Relaxed surfaces of GaNdN2 (I-42d)

Miller indices refer to the conventional cell with roughly a = 5.5 Å, c = 7.5 Å. A slab's termination, or an adsorbate's site, needn't be the most stable one. Unless it was free, the lattice is the bulk crystal's, which may come from another functional.

A (101) slab (12 Ga, 24 N and 12 Nd atoms), relaxed in r2SCAN with the first 18 atoms held:
48
Lattice="5.6279 0 0 0 9.0775 0 0 0 28.7672" pbc="T T F"
N 3.862 3.322 12.176
N 1.048 7.861 12.176
Nd 0 1.752 12.728
Nd 2.814 6.29 12.728
N 1.407 4.497 13.561
N 4.221 9.036 13.561
Ga 2.814 3.149 13.832
Ga 0 7.687 13.832
N 1.766 1.578 14.384
N 4.58 6.117 14.384
Ga 2.814 0.007 14.936
Ga 0 4.546 14.936
N 4.221 3.197 15.206
N 1.407 7.736 15.206
Nd 0 1.404 16.04
Nd 2.814 5.943 16.04
N 1.048 4.372 16.591
N 3.862 8.911 16.591
N 0.999 2.403 7.757
Nd 0.45 4.514 8.025
Nd 2.656 1.011 8.412
N 1.605 8.18 9.201
N 4.505 3.697 9.388
Ga 0.017 2.085 9.46
Ga 2.642 6.711 9.688
N 1.781 5.065 9.968
N 4.601 0.64 10.084
Ga 0.026 8.131 10.432
Ga 2.902 3.528 10.499
N 1.584 2.081 10.647
N 4.185 6.837 10.757
Nd 5.562 4.953 11.49
Nd 2.837 0.332 11.638
Nd 0.023 7.363 17.129
Nd 2.748 2.742 17.278
N 1.371 0.857 18.011
N 4.398 5.613 18.12
Ga 0.088 4.167 18.269
Ga 2.84 8.642 18.335
N 1.787 7.054 18.684
N 4.595 2.63 18.799
Ga 5.456 0.983 19.08
Ga 2.831 5.609 19.307
N 1.691 3.997 19.38
N 4.419 8.592 19.566
Nd 5.47 6.684 20.356
Nd 3.264 3.18 20.743
N 3.813 5.292 21.011

A (102) slab (14 Ga, 28 N and 14 Nd atoms), relaxed in r2SCAN with the first 24 atoms held:
56
Lattice="5.6279 0 0 0 13.32 0 0 0 24.9316" pbc="T T F"
N 1.407 8.154 10.769
Nd 2.814 2.856 10.961
N 1.048 4.521 10.961
Nd 2.814 6.186 10.961
Ga 2.814 9.516 10.961
N 1.766 11.181 10.961
Ga 2.814 12.846 10.961
N 1.407 0.888 11.153
N 4.221 12.437 12.274
Ga 0 0.478 12.466
N 4.58 2.143 12.466
Ga 0 3.808 12.466
Nd 0 7.138 12.466
N 3.862 8.803 12.466
Nd 0 10.468 12.466
N 4.221 5.17 12.658
N 1.407 3.399 13.779
Nd 2.814 1.431 13.97
Ga 2.814 4.761 13.97
N 1.766 6.426 13.97
Ga 2.814 8.091 13.97
Nd 2.814 11.421 13.97
N 1.048 13.086 13.97
N 1.407 9.452 14.162
Nd 2.677 10.987 7.829
N 1.297 12.79 7.88
N 1.178 9.404 8.039
Nd 2.761 7.671 8.086
N 1.87 2.532 8.241
Ga 2.503 0.803 8.258
Ga 2.656 4.198 8.257
N 1.639 5.752 8.348
N 4.22 4.021 9.288
N 3.889 0.271 9.424
Nd 5.576 2.043 9.404
Ga 0.025 5.349 9.42
Ga 0.005 8.609 9.419
N 4.155 9.914 9.54
Nd 5.601 11.886 9.519
N 4.604 6.967 9.554
Nd 5.601 5.721 15.413
N 4.155 7.693 15.391
N 4.604 10.64 15.377
Nd 5.576 2.244 15.527
N 3.889 4.016 15.508
Ga 0.005 8.998 15.513
Ga 0.025 12.258 15.511
N 4.22 0.266 15.643
N 1.639 11.855 16.583
Ga 2.656 0.089 16.675
N 1.87 1.754 16.691
Ga 2.503 3.484 16.674
Nd 2.761 9.936 16.846
N 1.178 8.203 16.892
N 1.297 4.817 17.051
Nd 2.677 6.62 17.103
